Relaxed structures: F-43m GaN(110) on Pm-3m RbCaF3(110)

2 cells of GaN(110) on 1 of RbCaF3(110), with [001] along [001]; the film is strained by −1.3% and −1.3% in the plane and +0.9% along its normal. The learned potential PET-MAD placed the film on the substrate, for up to three pairs of terminations. DFT then relaxed up to 6 Å on each side of the interface, with the rest of the substrate held and the rest of the film rigid, and the same atoms of each slab alone.

The interface (6 Ca, 18 F, 24 Ga, 24 N and 6 Rb atoms), relaxed in r2SCAN+rVV10:
78
Lattice="4.4376 0 0 0 6.2758 0 0 0 50.4" pbc="T T F"
F 2.221 1.979 6.77
F 0.004 5.999 7.669
Ca 2.224 0.092 7.792
Rb 0.003 3.101 7.876
F 2.219 4.557 9.156
F 2.213 1.299 9.604
Ca 2.221 3.124 10.893
F 0.001 3.17 10.915
Rb 0.001 6.248 10.987
F 2.219 1.569 12.485
F 2.219 4.707 12.485
F 0 0 14.054
Ca 2.219 0 14.054
Rb 0 3.138 14.054
F 2.219 1.569 15.623
F 2.219 4.707 15.623
Rb 0 0 17.191
F 0 3.138 17.191
Ca 2.219 3.138 17.191
F 2.219 1.569 18.761
F 2.219 4.707 18.761
F 4.425 6.272 20.204
Ca 2.208 0.001 20.3
Rb 4.4 3.126 20.343
F 2.204 1.565 21.935
F 2.111 4.678 21.897
Rb 0.073 0.11 22.983
F 4.352 2.793 23.255
Ca 2.125 3.208 23.599
F 3.257 4.861 24.654
N 1.044 0.23 25.935
N 1.094 3.356 25.949
Ga 0.04 4.921 26.088
Ga 0.148 1.8 26.252
Ga 2.155 0.211 27.529
N 3.256 1.799 27.608
Ga 2.163 3.385 27.566
N 3.28 4.935 27.607
N 1.066 0.229 29.182
Ga 4.377 1.794 29.222
N 1.058 3.367 29.19
Ga 4.374 4.94 29.205
Ga 2.149 0.227 30.787
N 3.271 1.798 30.8
Ga 2.15 3.369 30.79
N 3.275 4.936 30.799
N 1.057 0.229 32.392
Ga 4.371 1.798 32.393
N 1.057 3.367 32.392
Ga 4.371 4.936 32.393
Ga 2.153 0.229 33.996
N 3.276 1.798 33.996
Ga 2.153 3.367 33.996
N 3.276 4.936 33.996
N 1.057 0.229 35.599
Ga 4.371 1.798 35.599
N 1.057 3.367 35.599
Ga 4.371 4.936 35.599
Ga 2.153 0.229 37.202
N 3.276 1.798 37.202
Ga 2.153 3.367 37.202
N 3.276 4.936 37.202
N 1.057 0.229 38.805
Ga 4.371 1.798 38.806
N 1.057 3.367 38.805
Ga 4.371 4.936 38.806
Ga 2.161 0.229 40.384
N 3.285 1.798 40.411
Ga 2.161 3.367 40.384
N 3.285 4.936 40.411
N 1.05 0.228 42.003
Ga 4.384 1.798 42.046
N 1.05 3.366 42.003
Ga 4.384 4.935 42.046
Ga 2.365 0.227 43.398
Ga 2.365 3.365 43.398
N 3.279 1.796 43.633
N 3.279 4.934 43.633

The strained slab of F-43m GaN(110) alone (24 Ga and 24 N atoms), relaxed in r2SCAN+rVV10:
48
Lattice="4.4376 0 0 0 6.2758 0 0 0 30.72" pbc="T T F"
N 1.051 0.229 6.521
N 1.051 3.367 6.521
Ga 0.133 1.798 6.752
Ga 0.133 4.936 6.752
Ga 2.15 0.229 8.113
Ga 2.15 3.367 8.113
N 3.254 1.798 8.153
N 3.254 4.936 8.153
N 1.051 0.229 9.752
Ga 4.365 1.798 9.771
N 1.051 3.367 9.752
Ga 4.365 4.936 9.771
Ga 2.139 0.229 11.35
N 3.262 1.798 11.357
Ga 2.139 3.367 11.35
N 3.262 4.936 11.357
N 1.046 0.23 12.952
Ga 4.36 1.798 12.952
N 1.046 3.367 12.952
Ga 4.36 4.936 12.952
Ga 2.142 0.229 14.555
N 3.265 1.798 14.555
Ga 2.142 3.367 14.555
N 3.265 4.936 14.555
N 1.046 0.23 16.158
Ga 4.36 1.798 16.159
N 1.046 3.367 16.158
Ga 4.36 4.936 16.159
Ga 2.142 0.229 17.762
N 3.265 1.798 17.762
Ga 2.142 3.367 17.762
N 3.265 4.936 17.762
N 1.046 0.23 19.365
Ga 4.36 1.798 19.365
N 1.046 3.367 19.365
Ga 4.36 4.936 19.365
Ga 2.15 0.229 20.944
Ga 2.15 3.367 20.944
N 3.273 1.798 20.97
N 3.273 4.936 20.97
N 1.038 0.229 22.563
Ga 4.372 1.798 22.605
N 1.038 3.366 22.563
Ga 4.372 4.936 22.605
Ga 2.354 0.228 23.957
Ga 2.354 3.365 23.957
N 3.268 1.796 24.193
N 3.268 4.934 24.193
